Relaxed structures: amorphous SiO2/HfO2 with an oxide layer of 50% Be and 50% Nd

Each slab has the added oxide between SiO2 below and HfO2 above. Learned potentials melted, quenched and relaxed it. DFT then relaxed only its middle, for up to 12 steps.

A slab (Be4Hf24Nd4O106Si24), relaxed in r2SCAN:
162
Lattice="10.5 0 0 0 10.5 0 0 0 29" pbc="T T F"
O 4.816 9.271 5.495
O 5.303 1.534 5.621
O 2.946 6.941 5.718
O 7.318 10.379 5.706
O 1.127 8.597 5.809
O 5.71 4.229 5.922
Si 5.718 0.02 6.069
O 1.994 0.681 6.138
O 5.503 6.865 6.203
Si 4.252 7.87 6.211
O 0.053 6.23 6.285
O 7.854 5.862 6.421
Si 1.434 7.113 6.404
O 9.991 10.393 6.412
Si 5.011 2.874 6.503
O 3.381 3.003 6.469
O 0.699 2.908 6.579
Si 1.025 9.971 6.637
Si 8.499 0.38 6.718
O 8.59 2.023 6.696
Si 6.28 5.552 6.709
Si 2.096 2.129 6.894
Si 9.253 5.872 7.253
Si 9.8 2.844 7.426
O 5.594 0.103 7.692
O 3.852 8.416 7.678
O 9.397 4.352 7.792
O 5.571 2.79 8.048
O 1.685 7.072 8.023
O 1.512 9.627 8.168
O 8.112 10.235 8.161
O 6.005 5.307 8.31
O 2.183 1.842 8.499
O 9.069 6.907 8.517
Si 2.499 8.381 8.559
O 10.091 1.973 8.762
Si 6.66 10.375 8.874
Si 5.738 3.947 9.187
Si 0.97 1.587 9.571
O 6.455 8.964 9.631
O 6.856 1.064 9.926
O 4.253 4.436 9.878
Si 9.601 7.085 10.068
O 2.642 8.534 10.142
O 1.029 0.199 10.379
O 0.055 8.33 10.406
O 6.591 3.641 10.539
O 10.31 5.719 10.578
O 0.909 2.638 10.792
O 8.223 7.33 10.95
Si 7.138 8.548 11.039
Si 1.342 9.201 10.956
Si 7.563 0.948 11.392
Si 3.715 4.772 11.398
O 8.918 1.799 11.573
O 2.109 4.878 11.642
O 7.829 9.88 11.686
O 5.943 8.066 11.941
Si 10.377 2.399 12.025
Si 6.032 3.174 12.041
Si 0.567 5.277 11.977
O 4.215 6.191 12.033
O 4.448 3.53 12.21
O 6.336 1.569 12.289
O 10.181 3.956 12.513
O 1.719 9.182 12.491
Si 5.107 7.161 12.969
O 0.587 1.431 13.085
O 0.148 6.337 13.109
O 6.848 3.795 13.248
Nd 8.303 5.587 13.523
O 6.102 6.287 13.883
O 4.598 8.218 14.109
Nd 3.039 10.005 14.181
Si 0.042 0.958 14.587
O 10.05 9.952 14.667
O 4.018 1.571 14.941
O 9.422 2.073 14.886
O 8.191 7.368 14.965
Nd 0.15 7.699 15.153
Nd 5.943 2.745 15.25
O 1.479 1.065 15.445
O 8.519 4.506 15.474
Hf 6.285 7.533 15.624
Be 2.761 2.007 15.741
Be 9.451 3.309 15.698
O 4.557 4.589 15.722
O 1.963 5.809 15.777
Be 3.505 5.838 15.815
O 1.983 8.95 15.841
O 4.406 6.946 16.601
O 2.525 2.989 16.9
O 6.975 1.193 17.04
O 6.777 8.94 16.961
O 10.143 3.576 17.087
O 10.143 6.192 17.231
O 6.824 6.322 17.23
O 10.02 8.875 17.216
O 6.711 3.766 17.265
Hf 1.293 10.151 17.331
O 10.079 0.872 17.351
Hf 1.356 4.832 17.461
O 3.248 0.386 17.605
Hf 8.463 4.92 17.578
Hf 5.105 5.014 17.615
Hf 8.375 10.218 17.58
O 3.171 5.371 18.102
Be 4.402 10.232 18.436
O 1.627 8.594 18.625
Hf 3.043 2.199 18.733
Hf 6.661 2.251 18.747
O 4.794 3.303 18.74
Hf 10.188 2.278 18.821
Hf 3.205 7.306 18.776
Hf 10.156 7.545 18.794
Hf 6.607 7.752 18.827
O 4.725 8.755 18.772
O 8.451 3.449 18.999
O 1.358 3.426 19.076
O 8.328 8.784 19.067
O 1.334 0.881 19.227
O 1.249 6.207 19.243
O 8.426 6.231 19.224
O 5.032 0.859 19.275
O 8.338 0.906 19.26
O 5.122 6.284 19.299
O 3.161 2.101 20.909
O 6.657 2.097 20.91
O 10.161 2.096 20.915
O 6.659 7.347 20.919
O 10.158 7.347 20.919
O 3.163 7.351 20.916
O 3.155 4.824 21.111
O 6.657 4.823 21.11
O 10.162 4.82 21.11
O 3.157 10.075 21.114
O 6.659 10.07 21.109
O 10.158 10.071 21.106
Hf 1.407 0.687 21.395
Hf 4.91 0.685 21.397
Hf 8.408 0.686 21.396
Hf 1.408 5.935 21.403
Hf 4.907 5.937 21.404
Hf 8.41 5.937 21.401
Hf 3.158 3.348 22.496
Hf 6.656 3.35 22.494
Hf 10.159 3.35 22.497
Hf 3.158 8.601 22.5
Hf 6.659 8.599 22.501
Hf 10.159 8.603 22.498
O 1.416 2.055 22.869
O 4.91 2.055 22.868
O 8.401 2.058 22.866
O 1.406 4.495 22.929
O 4.904 4.495 22.924
O 8.41 4.497 22.921
O 1.414 7.307 22.872
O 4.909 7.304 22.878
O 8.41 7.307 22.874
O 1.404 9.748 22.923
O 4.91 9.745 22.922
O 8.409 9.748 22.922

A slab (Be4Hf24Nd4O106Si24), relaxed in r2SCAN:
162
Lattice="10.5 0 0 0 10.5 0 0 0 28" pbc="T T F"
O 3.835 1.949 5.035
O 5.42 7.312 5.033
O 4.566 9.791 5.117
O 7.179 9.641 5.195
O 4.214 4.76 5.281
O 2.009 0.063 5.468
O 0.617 8.298 5.525
O 9.753 10.49 5.526
O 2.869 7.014 5.572
Si 5.799 8.831 5.599
Si 3.579 0.453 5.678
O 0.619 5.64 5.661
Si 4.319 6.324 5.777
O 7.817 1.751 5.884
Si 3.627 3.347 5.88
Si 8.202 0.136 6.007
Si 0.658 9.84 6.023
O 2.006 3.444 6.058
Si 1.352 7.005 6.121
O 9.778 3.491 6.168
Si 0.667 4.243 6.491
Si 8.435 2.931 6.868
O 5.976 8.555 7.192
O 3.978 0.544 7.256
O 4.425 3.103 7.276
O 7.401 4.099 7.391
O 4.625 6.351 7.379
O 0.725 9.852 7.632
O 8.092 10.269 7.601
O 1.272 7.04 7.754
Si 4.677 1.736 8.114
O 0.771 4.534 8.089
O 8.822 2.155 8.235
Si 5.634 7.336 8.205
O 6.238 1.427 8.438
O 9.254 5.911 8.417
Si 7.788 0.97 8.65
Si 7.839 5.125 8.612
Si 0.362 5.986 8.655
O 6.863 6.361 8.655
Si 1.172 9.974 9.181
O 4.978 8.164 9.427
O 2.767 9.738 9.489
O 4.005 2.02 9.552
O 0.541 0.862 9.722
O 7.714 4.37 10.047
O 0.473 8.785 10.016
O 7.967 0.334 10.107
O 0.604 6.215 10.252
Si 4.09 9.21 10.292
O 4.862 0.012 10.899
Si 4.739 1.643 10.95
O 6.228 2.307 11.014
O 9.166 2.544 10.967
Si 10.331 1.377 11.108
Si 7.626 3.123 11.112
Si 0.387 7.634 11.1
Be 8.344 10.277 11.495
O 3.778 8.289 11.564
O 9.414 7.572 11.709
O 1.065 2.068 11.873
O 9.743 0.193 12.002
O 3.743 2.208 12.106
O 1.464 7.569 12.325
Be 8.056 7.927 12.423
O 7.625 3.754 12.588
O 7.553 9.406 12.593
Nd 9.289 5.323 12.655
Si 2.287 2.471 12.81
Si 3.036 7.589 12.776
O 7.47 6.68 13.039
O 1.992 4.035 13.171
O 3.671 6.147 13.179
Be 2.987 4.959 13.859
O 5.977 2.198 14.14
O 3.386 8.493 14.092
O 2.283 1.608 14.19
O 9.788 3.657 14.236
O 10.458 6.224 14.435
Hf 7.737 2.903 14.528
Nd 5.823 6.411 14.628
Hf 7.65 9.828 14.61
O 8.681 1.049 14.671
O 9.53 8.913 14.661
Nd 0.36 0.649 15.147
O 7.18 4.737 15.249
Si 10.286 7.601 15.301
Hf 0.806 4.394 15.371
O 2.897 4.662 15.36
O 6.881 8.203 15.446
Nd 4.368 1.467 15.533
O 1.289 8.178 15.521
Si 2.889 8.342 15.661
O 6.254 0.247 15.921
O 3.62 7.045 16.334
O 3.173 9.803 16.305
O 0.549 2.81 16.588
O 9.436 7.192 16.627
O 8.097 2.749 16.65
Be 2.819 5.546 16.742
O 5.567 2.99 16.931
O 1.164 5.739 16.86
O 6.19 6.325 17.074
O 0.67 10.214 17.146
O 8.242 9.838 17.186
Hf 7.12 4.476 17.31
Hf 7.225 1.152 17.497
Hf 7.506 7.943 17.451
O 3.479 1.442 17.933
O 3.635 4.982 18.033
O 8.946 4.858 18.096
Hf 2.478 10.148 18.28
Hf 10.364 6.378 18.45
Hf 10.301 2.867 18.5
Hf 4.592 6.84 18.529
O 8.954 1.285 18.647
Hf 4.503 3.085 18.62
O 3.484 8.436 18.634
Hf 9.826 9.829 18.617
O 8.902 7.971 18.881
O 6.176 8.102 18.924
O 6.061 1.496 19.01
O 6.062 4.571 19.03
O 0.886 8.386 18.973
O 1.012 1.222 19.072
O 0.782 4.613 19.091
O 4.892 9.987 20.647
O 4.89 2.999 20.654
O 10.144 2.983 20.656
O 4.893 6.489 20.655
O 10.148 6.486 20.657
O 10.141 9.992 20.65
O 7.418 2.993 20.849
O 7.423 6.487 20.844
O 2.168 9.992 20.842
O 2.169 2.993 20.854
O 2.171 6.49 20.85
O 7.415 9.988 20.854
Hf 1.053 1.241 21.136
Hf 6.306 1.241 21.136
Hf 1.056 4.741 21.142
Hf 6.302 4.741 21.139
Hf 1.056 8.242 21.134
Hf 6.305 8.236 21.136
Hf 3.639 2.992 22.24
Hf 8.89 2.988 22.238
Hf 3.641 6.492 22.24
Hf 8.889 6.487 22.237
Hf 3.639 9.991 22.23
Hf 8.892 9.988 22.235
O 4.932 1.242 22.603
O 10.183 1.236 22.61
O 4.933 4.744 22.614
O 10.182 4.737 22.612
O 4.933 8.241 22.607
O 10.183 8.243 22.604
O 2.492 1.239 22.662
O 7.743 1.242 22.663
O 2.492 4.744 22.671
O 7.741 4.741 22.666
O 2.492 8.245 22.661
O 7.743 8.234 22.663

A slab (Be4Hf24Nd4O106Si24), relaxed in r2SCAN:
162
Lattice="10.5 0 0 0 10.5 0 0 0 28" pbc="T T F"
O 3.696 0.195 5.034
O 1.957 2.213 5.072
O 0.95 10.071 5.121
O 6.264 9.827 5.235
O 7.103 7.134 5.408
O 8.821 9.131 5.417
Si 2.177 0.62 5.495
O 6.562 4.452 5.502
O 9.173 5.46 5.498
O 1.336 4.87 5.588
O 0.394 7.495 5.749
O 3.919 3.954 5.847
Si 5.102 0.3 5.891
Si 2.313 3.588 5.938
Si 7.601 5.665 5.945
Si 7.304 8.705 5.863
Si 10.387 9.056 5.905
O 5.554 1.892 6.011
Si 0.138 5.901 6.099
Si 5.445 3.518 6.305
O 2.238 0.575 7.103
O 10.259 9.547 7.448
O 4.855 10.169 7.375
O 2.057 3.175 7.486
O 6.982 8.707 7.476
O 7.612 5.646 7.567
O 0.058 5.784 7.714
O 5.776 3.847 7.895
Si 1.889 1.726 8.171
Si 5.565 8.991 8.241
O 4.657 7.613 8.28
O 0.335 1.472 8.567
Si 6.919 4.729 8.699
O 2.082 6.979 8.741
Si 10.296 10.442 8.777
Si 0.781 6.062 9.153
O 8.082 3.855 9.442
Si 3.408 7.636 9.357
O 2.735 1.315 9.524
O 8.891 0.005 9.555
O 3.344 9.23 9.706
O 5.976 9.463 9.702
O 0.906 9.784 9.731
O 1.256 4.694 9.905
O 6.165 5.515 9.879
O 10.325 6.843 10.236
Si 2.338 10.365 10.21
O 3.626 6.95 10.805
Si 8.435 3.493 10.991
Si 8.594 0.407 11.101
Be 4.807 2.064 11.1
O 5.006 3.488 11.139
O 8.08 1.933 11.189
Si 5.904 4.795 11.317
Si 5.896 9.819 11.264
O 5.051 0.681 11.463
O 9.915 3.78 11.507
Si 1.004 4.289 11.496
O 7.452 9.953 11.702
O 2.149 10.484 11.806
O 7.375 4.337 11.941
Si 10.409 6.933 11.902
O 9.94 0.305 11.992
O 1.948 3.2 12.137
O 5.281 8.601 12.126
Si 4.41 7.229 12.196
O 1.006 5.752 12.284
O 5.406 5.949 12.294
O 0.581 8.381 12.285
Si 0.756 9.964 12.512
O 9.053 6.715 12.703
O 3.545 7.402 13.539
O 0.864 10.459 14.025
O 7.432 0.863 14.071
Be 2.431 6.515 14.198
Nd 2.633 2.646 14.325
Nd 7.901 5.673 14.347
O 4.881 3.47 14.537
O 2.793 5.075 14.633
Nd 9.718 1.738 14.709
O 0.524 3.617 14.724
Be 7.809 10.017 14.673
O 5.67 6.099 14.771
O 7.884 3.447 14.921
Hf 6.252 2.144 14.993
O 6.904 8.844 15.015
O 1.198 6.954 15.078
Hf 5.156 7.863 15.381
O 3.676 9.255 15.68
O 9.04 10.071 15.659
O 4.432 1.255 15.835
Hf 1.08 5.091 15.921
Nd 0.879 9.192 15.969
Hf 4.478 4.867 16.07
O 1.679 1.358 16.158
O 9.455 5.27 16.428
O 3.701 6.74 16.497
O 2.774 3.751 16.693
Si 4.233 10.378 16.689
O 6.419 4.803 16.843
O 6.785 2.167 16.851
O 9.561 2.325 16.878
O 9.608 7.897 16.932
O 6.393 7.477 16.985
Hf 7.879 8.931 17.125
Hf 8.135 3.764 17.195
O 5.711 10.103 17.364
Hf 2.575 2.046 17.812
O 1.119 5.689 17.939
O 3.154 10.424 17.932
O 0.636 10.308 18.168
Hf 9.699 6.456 18.313
O 8.131 0.003 18.359
O 4.476 5.152 18.356
Hf 6.351 1.213 18.527
Hf 9.828 1.215 18.502
Hf 6.243 6.208 18.516
Hf 3.026 6.584 18.465
Be 1.942 9.624 18.642
O 8.155 5.211 18.677
O 4.584 2.185 18.756
O 1.599 8.114 18.812
O 1.003 2.514 18.915
O 8.054 7.767 18.919
O 8.034 2.539 18.973
O 4.638 7.68 19.001
O 2.847 1.33 20.578
O 6.352 1.33 20.578
O 9.851 1.33 20.579
O 2.855 6.581 20.578
O 6.356 6.58 20.575
O 9.852 6.579 20.577
O 2.856 3.857 20.778
O 6.358 3.859 20.775
O 9.855 3.858 20.776
O 2.855 9.109 20.772
O 6.353 9.108 20.769
O 9.855 9.108 20.772
Hf 1.104 2.746 21.064
Hf 4.607 2.748 21.062
Hf 8.105 2.745 21.064
Hf 1.105 7.997 21.059
Hf 4.604 7.996 21.058
Hf 8.104 7.996 21.057
Hf 2.853 0.083 22.163
Hf 6.353 0.081 22.161
Hf 9.853 0.082 22.162
Hf 2.856 5.332 22.164
Hf 6.358 5.335 22.162
Hf 9.855 5.332 22.164
O 1.102 1.377 22.536
O 4.601 1.379 22.534
O 8.103 1.379 22.539
O 1.106 6.627 22.533
O 4.607 6.628 22.531
O 8.104 6.631 22.535
O 1.104 4.186 22.592
O 4.608 4.188 22.589
O 8.106 4.189 22.589
O 1.104 9.437 22.584
O 4.604 9.436 22.585
O 8.102 9.438 22.581

A slab (Be4Hf24Nd4O106Si24), relaxed in r2SCAN:
162
Lattice="10.5 0 0 0 10.5 0 0 0 29" pbc="T T F"
O 8.274 3.358 5.48
O 6.327 1.685 5.561
O 5.627 4.313 5.795
O 10.084 5.055 5.889
O 4.597 10.316 5.921
O 1.891 0.118 6.02
Si 6.782 3.162 6.052
O 0.167 2.249 6.194
Si 9.652 3.538 6.336
O 1.067 7.062 6.342
O 9.786 10.264 6.321
O 9.02 7.674 6.361
O 7.184 9.766 6.424
Si 5.993 0.391 6.489
O 3.303 5.57 6.637
O 3.271 8.268 6.561
Si 3.222 9.884 6.642
Si 0.534 0.724 6.724
Si 10.114 6.482 6.699
Si 8.67 9.215 6.852
Si 4.653 4.762 7.061
Si 2.508 6.942 7.054
O 6.888 3.154 7.68
O 4.352 3.371 7.898
O 9.363 3.619 7.919
O 5.704 0.952 8.013
O 5.41 5.811 8.027
O 3.261 10.345 8.194
O 9.987 6.098 8.291
O 0.81 0.624 8.353
Si 5.638 2.513 8.486
O 8.748 9.251 8.473
O 2.224 7.022 8.646
Si 9.175 4.836 8.958
O 6.569 7.898 8.971
Si 2.168 0.381 9.243
O 7.698 5.417 9.222
Si 6.348 6.304 9.227
Si 7.603 8.979 9.612
Si 3.252 6.465 9.932
O 2.465 5.045 10.022
O 2.606 1.671 10.145
O 5.855 2.434 10.064
O 10.094 4.36 10.196
O 4.933 6.282 10.209
O 7.088 10.433 10.155
O 1.902 9.748 10.415
Si 1.059 4.79 10.827
Si 6.301 1.166 11.018
O 0.179 1.588 10.974
O 8.283 8.358 10.965
O 2.936 7.456 11.152
Si 1.634 2.033 11.449
O 0.638 6.166 11.499
Si 2.288 8.823 11.703
Nd 9.285 0.168 11.77
O 5.057 0.599 11.786
O 1.59 3.616 11.777
O 7.523 1.722 11.916
O 0.83 8.519 12.451
Si 7.906 7.937 12.584
Si 0.288 6.984 12.833
O 6.459 7.34 12.78
O 3.362 9.319 12.805
O 1.981 1.386 12.914
Be 4.304 0.042 12.952
O 9.165 6.995 12.967
O 8.122 9.345 13.364
Nd 8.118 3.231 13.672
O 9.488 1.25 13.843
O 10.302 3.656 13.885
O 0.95 6.29 14.087
O 4.899 0.066 14.441
Nd 4.952 7.935 14.403
Hf 0.799 1.977 14.481
Be 0.665 4.843 14.565
O 7.946 5.095 15.021
O 4.49 2.66 15.136
O 1.923 3.818 15.055
O 0.555 10.245 15.245
Nd 8.358 10.379 15.386
O 7.272 2.024 15.459
O 4.283 6.021 15.48
Si 4.438 1.112 15.582
O 2.815 0.793 15.886
O 6.73 8.48 15.864
O 2.928 8.637 15.9
Hf 3.709 4.279 16.022
Si 1.918 9.918 16.003
O 10.457 4.965 16.159
Si 8.866 5.229 16.286
O 0.415 2.352 16.525
Be 1.037 3.806 16.474
O 5.281 0.969 17.01
O 8.786 6.656 17.186
Hf 6.846 2.496 17.322
O 8.287 4.144 17.444
O 8.636 1.366 17.514
O 5.254 3.881 17.489
O 2.198 4.21 17.474
O 8.685 9.262 17.648
O 1.48 9.595 17.613
Be 10.079 1.907 17.682
Hf 6.954 8.065 17.762
Hf 3.204 8.037 17.908
O 5.059 8.884 17.908
O 1.464 6.911 18.139
Hf 10.251 7.929 18.204
O 3.855 6.338 18.617
O 6.718 6.343 18.808
Hf 5.07 0.105 19.069
O 3.385 1.164 19.103
O 6.731 1.27 19.089
O 10.487 1.332 19.077
Hf 8.575 0.177 19.198
Hf 5.165 4.957 19.198
Hf 1.721 5.107 19.159
Hf 8.534 5.213 19.223
Hf 1.669 0.275 19.325
O 10.412 4.203 19.556
O 9.744 6.773 19.593
O 3.165 9.138 19.643
O 6.972 9.264 19.59
O 6.933 3.95 19.733
O 10.35 9.339 19.689
O 3.365 4.075 19.79
O 1.602 5.183 21.336
O 5.104 5.187 21.337
O 8.595 5.188 21.338
O 1.602 10.432 21.331
O 5.103 10.436 21.333
O 8.594 10.436 21.332
O 1.606 2.657 21.527
O 5.107 2.659 21.532
O 8.605 2.66 21.53
O 1.605 7.906 21.529
O 5.105 7.908 21.533
O 8.604 7.909 21.53
Hf 3.356 3.772 21.818
Hf 6.855 3.777 21.821
Hf 10.356 3.772 21.818
Hf 3.357 9.021 21.815
Hf 6.854 9.026 21.818
Hf 10.355 9.02 21.814
Hf 1.605 1.185 22.914
Hf 5.106 1.186 22.918
Hf 8.604 1.187 22.916
Hf 1.605 6.435 22.919
Hf 5.106 6.436 22.922
Hf 8.603 6.437 22.921
O 3.355 2.331 23.344
O 6.856 2.334 23.345
O 10.357 2.332 23.343
O 3.355 5.141 23.291
O 6.853 5.143 23.3
O 10.354 5.141 23.289
O 3.354 7.583 23.346
O 6.856 7.585 23.347
O 10.356 7.583 23.344
O 3.354 10.39 23.286
O 6.853 10.392 23.294
O 10.353 10.391 23.284

A slab (Be4Hf24Nd4O106Si24), relaxed in r2SCAN:
162
Lattice="10.5 0 0 0 10.5 0 0 0 29" pbc="T T F"
O 10.432 10.447 5.225
O 2.629 0.649 5.326
O 0.204 5.222 5.323
O 7.85 9.579 5.348
O 2.8 4.302 5.443
O 0.784 2.546 5.503
O 8.093 5.905 5.514
O 5.471 4.987 5.555
O 6.049 7.687 5.707
O 9.876 7.841 5.677
O 5.212 10.276 5.722
Si 1.084 0.961 5.807
Si 1.238 4.073 5.904
Si 9.383 9.387 5.918
O 4.524 2.376 6.038
Si 6.55 6.152 6.021
Si 9.622 6.257 6.024
Si 4.257 4.004 6.138
Si 6.425 9.243 6.106
Si 4.026 0.804 6.194
O 1.032 0.646 7.394
O 1.184 4.244 7.516
O 9.28 9.691 7.523
O 6.723 6.075 7.616
O 9.85 6.064 7.642
O 3.598 0.367 7.728
O 4.113 4.438 7.695
O 6.734 9.429 7.708
Si 2.177 0.593 8.517
Si 0.467 5.274 8.536
Si 8.024 10.09 8.472
O 7.815 1.216 8.562
O 5.628 2.714 8.842
Si 4.692 4.017 9.104
Si 6.961 5.839 9.23
O 1.296 6.412 9.343
O 1.888 1.841 9.464
Si 6.6 1.666 9.623
O 2.193 9.855 9.562
O 8.076 4.712 9.714
O 0.468 4.143 9.77
O 5.532 5.232 9.753
O 3.273 3.915 9.882
O 7.412 7.162 10.019
O 8.152 9.592 9.975
Si 1.8 3.28 10.138
O 3.519 7.49 10.051
O 5.616 0.627 10.315
Si 2.899 8.906 10.623
Si 2.204 6.686 10.656
O 7.266 2.467 10.871
Si 7.629 8.447 11.002
Si 7.904 3.927 11.168
O 1.683 8.065 11.447
O 1.875 3.095 11.758
O 2.474 5.607 11.805
O 6.314 8.696 11.84
O 3.839 9.479 11.785
O 9.279 3.568 11.96
O 8.842 8.443 12.086
O 6.975 4.751 12.154
Nd 4.688 1.295 12.293
O 4.394 3.711 12.309
Be 4.97 8.521 12.372
Si 2.845 4.184 12.544
O 0.277 10.31 12.643
Be 5.647 4.566 12.785
Be 1.133 1.116 12.908
O 2.601 0.777 13.188
Si 9.527 9.405 13.209
Si 9.678 3.365 13.506
O 0.347 2.21 13.657
O 4.466 7.856 13.662
Nd 2.07 9.158 13.813
O 8.461 10.358 14.031
O 5.899 2.019 14.093
O 2.575 4.217 14.118
O 10.276 4.753 14.087
O 5.341 5.29 14.102
O 10.316 8.329 14.157
O 8.678 2.668 14.611
Si 5.124 6.795 14.703
Be 1.215 4.6 14.9
Hf 7.278 1.074 15.12
O 6.544 7.169 15.42
Nd 9.713 6.613 15.524
O 0.951 10.427 15.549
O 1.356 6.054 15.597
Hf 10.475 1.655 15.666
O 5.847 10.214 15.727
Nd 4.479 3.847 15.778
O 4.034 6.485 15.851
O 0.953 3.421 16.012
O 3.335 0.746 16.593
Si 4.897 0.456 16.802
O 8.743 1.233 16.759
O 5.717 1.938 16.906
Hf 2.474 6.753 17.1
O 8.308 5.207 17.164
O 3.315 8.671 17.218
Hf 6.908 6.665 17.299
O 8.607 7.886 17.281
O 0.869 8.087 17.344
O 5.726 4.928 17.417
O 3.038 4.759 17.536
Hf 1.716 10.124 17.485
O 0.743 1.516 17.62
Hf 1.243 3.707 18.034
O 0.203 5.602 18.289
O 5.162 10.438 18.362
O 5.474 7.162 18.593
Hf 9.363 1.276 18.694
Hf 9.933 7.958 18.734
O 10.24 9.914 18.742
Hf 6.13 1.853 19.016
O 7.769 2.932 18.993
Hf 8.913 4.704 18.99
Hf 4.561 5.165 19.058
Hf 4.22 8.706 19.098
O 10.151 3.139 19.166
O 2.997 6.791 19.193
O 2.525 9.998 19.346
O 7.707 0.312 19.418
O 2.385 3.046 19.372
O 4.934 3.283 19.461
O 8.363 6.648 19.583
O 5.775 8.78 20.663
O 5.901 5.418 20.797
O 0.676 8.178 20.845
O 0.763 1.248 21
O 0.85 5.037 20.983
O 3.304 8.455 21.023
O 6.116 1.49 21.08
O 3.382 4.993 21.082
O 3.321 1.337 21.168
Hf 2.481 3.201 21.309
Hf 2.275 6.656 21.328
Hf 7.308 10.15 21.316
O 8.576 4.694 21.372
Hf 2.193 10.152 21.392
Hf 7.517 6.52 21.499
O 8.552 8.546 21.543
O 8.627 1.062 21.968
Hf 4.792 8.428 22.437
Hf 7.429 2.999 22.458
Hf 10.155 4.879 22.556
Hf 4.911 5.129 22.591
Hf 10.214 8.221 22.593
Hf 4.843 1.242 22.689
Hf 10.388 1.542 22.689
O 1.152 3.205 22.835
O 4.068 3.206 22.76
O 0.961 6.631 22.898
O 3.648 6.746 22.926
O 6.14 6.958 22.873
O 6.087 9.965 22.885
O 9.021 6.572 23.016
O 0.56 10.116 23.041
O 3.537 10.088 22.998
O 9.239 3.151 23.398
O 6.6 4.484 23.377
O 6.369 1.932 23.697

A slab (Be4Hf24Nd4O106Si24), relaxed in r2SCAN:
162
Lattice="10.5 0 0 0 10.5 0 0 0 28" pbc="T T F"
O 8.019 7.15 5.053
O 6.321 9.27 5.159
O 5.318 6.712 5.305
O 4.869 4.063 5.446
O 8.17 0.663 5.508
Si 6.573 7.713 5.631
O 5.598 1.404 5.68
O 0.346 6.641 5.7
Si 6.651 0.181 5.945
O 3.066 2.214 5.858
Si 4.449 5.534 6.046
O 2.818 5.676 5.952
O 0.367 1.914 6.096
Si 9.285 6.987 6.092
Si 4.62 2.615 6.178
O 8.524 3.012 6.277
Si 9.27 1.555 6.373
O 1.88 10.378 6.423
Si 1.857 1.486 6.655
Si 1.638 6.504 6.702
O 9.398 8.479 6.744
O 8.886 5.684 6.974
O 2.342 7.92 7.022
O 6.735 7.722 7.251
Si 8.494 4.187 7.39
O 6.513 10.289 7.543
O 4.791 5.529 7.641
O 9.37 0.597 7.697
Si 1.972 9.331 7.657
O 4.869 2.918 7.78
Si 9.541 9.507 8
O 7.057 4.287 8.09
O 2.27 1.735 8.243
O 1.124 5.967 8.169
O 9.59 3.572 8.418
Si 5.484 4.293 8.435
Si 6.81 8.898 8.361
O 0.569 9.319 8.493
O 3.149 9.835 8.649
O 8.324 9.044 8.984
Si 3.033 0.782 9.433
O 5.799 8.532 9.551
Si 1.107 5.838 9.754
Si 9.594 3.705 10.044
O 5.065 4.464 9.985
O 2.351 4.811 10.022
O 4.469 1.125 10.154
O 3.812 6.842 10.166
O 10.255 5.175 10.36
O 1.909 0.718 10.624
O 8.103 3.734 10.618
Si 3.793 5.254 10.569
O 1.187 7.232 10.567
O 0.005 2.54 10.665
Si 4.768 8.14 10.7
O 3.506 9.065 11.086
Be 2.53 7.765 11.161
Si 1.172 1.847 11.534
Si 5.297 1.039 11.639
O 6.306 10.189 11.701
O 6.23 2.374 11.798
O 2.348 2.914 11.892
O 5.24 7.389 12.048
Si 7.406 3.466 12.084
O 3.719 5.096 12.217
O 7.904 7.932 12.555
O 6.882 4.886 12.688
O 2.526 7.478 12.712
O 4.254 0.923 12.831
Nd 0.049 7.054 12.815
O 0.682 1.13 12.888
Si 2.551 4.117 12.926
Si 7.261 9.452 12.871
O 8.616 2.912 12.993
Be 3.918 6.807 13.003
O 1.151 4.968 13.06
O 8.546 10.377 13.127
Nd 2.665 9.937 13.268
Hf 6.536 6.655 13.527
Hf 9.325 1.419 14.066
O 6.308 9.08 14.135
O 4.652 6.568 14.333
O 0.807 8.587 14.361
O 2.729 3.748 14.479
O 10.06 5.973 14.779
Hf 0.881 4.506 15.12
O 3.743 9.29 15.122
O 7.794 1.518 15.316
O 7.497 6.568 15.255
Be 5.301 9.278 15.309
O 10.467 0.238 15.533
O 10.439 2.82 15.501
Be 9.061 6.691 15.742
Si 0.116 9.125 15.709
O 9.288 8.278 16.091
Nd 3.474 7.302 16.267
O 1.818 5.456 16.63
O 5.65 8.336 16.602
O 5.373 0.34 16.81
O 5.182 5.689 17.026
O 2.021 1.046 17.119
O 1.034 8.874 17.108
Hf 7.197 1.44 17.154
Hf 10.352 1.611 17.244
O 8.831 6.027 17.229
Hf 6.834 6.745 17.152
Hf 3.915 1.715 17.328
O 8.838 0.267 17.46
O 5.674 2.849 17.53
O 8.548 2.849 17.737
O 0.39 3.391 18.254
O 3.326 3.367 18.275
O 3.592 8.645 18.319
Hf 1.83 4.777 18.537
Nd 9.23 8.862 18.525
Hf 5.498 9.483 18.468
Hf 2.077 9.975 18.479
Hf 5.116 4.48 18.577
Hf 9.062 4.581 18.559
O 7.063 8.148 18.659
O 7.051 5.335 18.937
O 0.295 0.375 19.027
O 6.818 0.464 19.032
O 3.791 0.623 18.99
O 3.564 5.771 19.094
O 0.156 5.855 19.115
O 1.873 4.513 20.691
O 5.368 4.514 20.693
O 8.878 4.517 20.693
O 1.868 9.764 20.685
O 5.378 9.765 20.686
O 8.873 9.766 20.686
O 1.877 1.792 20.874
O 5.371 1.793 20.879
O 8.874 1.792 20.879
O 1.874 7.038 20.883
O 5.373 7.04 20.881
O 8.871 7.041 20.881
Hf 0.125 0.673 21.166
Hf 3.623 0.675 21.164
Hf 7.123 0.675 21.167
Hf 0.122 5.922 21.176
Hf 3.623 5.921 21.176
Hf 7.122 5.925 21.173
Hf 1.875 3.257 22.272
Hf 5.372 3.257 22.274
Hf 8.876 3.257 22.272
Hf 1.873 8.508 22.27
Hf 5.374 8.509 22.27
Hf 8.873 8.512 22.27
O 3.619 4.548 22.649
O 0.127 4.55 22.65
O 7.123 4.551 22.644
O 0.122 9.802 22.641
O 3.621 9.799 22.632
O 7.125 9.804 22.642
O 0.127 2.108 22.692
O 3.623 2.105 22.699
O 7.123 2.111 22.695
O 0.121 7.36 22.698
O 3.625 7.358 22.702
O 7.121 7.361 22.699
